Relaxed structures from a DFT study of the etch step (*Ge)2SiF2 → the surface without it + SiF2(g) (SiF2 leaving; once the site has reacted with 1 F2) on Si0.5Ge0.5(100)-(2×1), with one F on each dimer atom

They can include metastable forms and reference structures, such as a clean host or a free molecule. Learned potentials proposed many of the starting structures, and made any amorphous part.

A slab (F8Ge28H16Si27), relaxed in r2SCAN+rVV10 with the first 32 atoms held:
79
Lattice="11.0667 0 0 0 11.0667 0 0 0 22.5" pbc="T T F"
H 3.598 0.842 6.015
H 9.121 0.841 6.006
H 4.704 1.916 6.021
H 10.257 1.954 6.036
H 0.807 3.582 6.037
H 6.372 3.599 6.017
H 1.93 4.685 6.029
H 7.483 4.721 6.046
H 9.133 6.326 6.044
H 3.584 6.371 6
H 4.724 7.488 6.036
H 10.237 7.505 6.044
H 0.831 9.102 6.049
H 6.342 9.119 6.042
H 1.928 10.234 6.017
H 7.467 10.225 6.018
Ge 2.767 0 6.959
Ge 8.3 0 6.959
Si 0 2.767 6.959
Ge 5.533 2.767 6.959
Ge 2.767 5.533 6.959
Si 8.3 5.533 6.959
Si 0 8.3 6.959
Si 5.533 8.3 6.959
Si 1.383 1.383 8.343
Ge 6.917 1.383 8.343
Si 4.15 4.15 8.343
Ge 9.683 4.15 8.343
Si 1.383 6.917 8.343
Si 6.917 6.917 8.343
Ge 4.15 9.683 8.343
Ge 9.683 9.683 8.343
Si 2.75 2.78 9.668
Si 0.058 5.505 9.701
Ge 5.544 5.524 9.744
Ge 2.734 8.286 9.735
Si 8.239 8.322 9.668
Si 5.54 11.057 9.716
Ge 0.003 0.04 9.783
Ge 8.325 2.759 9.782
Ge 9.646 6.92 10.934
Ge 4.13 1.375 11.035
Si 1.402 4.095 11.096
Si 6.965 4.168 11.113
Si 1.389 9.674 11.101
Si 9.715 1.445 11.213
Ge 4.12 6.918 11.197
Ge 6.892 9.681 11.152
Ge 5.568 2.773 12.431
Si 8.359 5.575 12.393
Ge 11.023 8.251 12.398
Si 2.772 11.021 12.413
Ge 8.327 0.048 12.578
Si 0.06 2.797 12.567
Ge 2.703 5.467 12.601
Si 5.488 8.31 12.583
Si 1.431 1.286 13.833
Si 6.911 6.845 13.761
Si 9.774 9.697 13.831
Ge 9.964 4.521 13.884
Ge 0.983 6.634 13.937
Si 4.054 9.676 13.894
Ge 6.915 1.458 14.004
Ge 4.224 4.11 13.98
Ge 8.299 8.29 15.047
Ge 3.285 2.153 15.1
Ge 7.962 3.493 15.129
Si 6.08 5.125 15.12
Ge 2.086 8.674 15.084
Si 0.473 10.579 15.078
Si 5.025 0.408 15.17
F 7.204 9.348 15.907
F 9.131 7.392 16.28
F 5.744 5.595 16.605
F 0.088 10.985 16.57
F 5.283 0.088 16.703
F 2.785 2.53 16.728
F 2.583 8.402 16.729
F 8.287 3.069 16.784
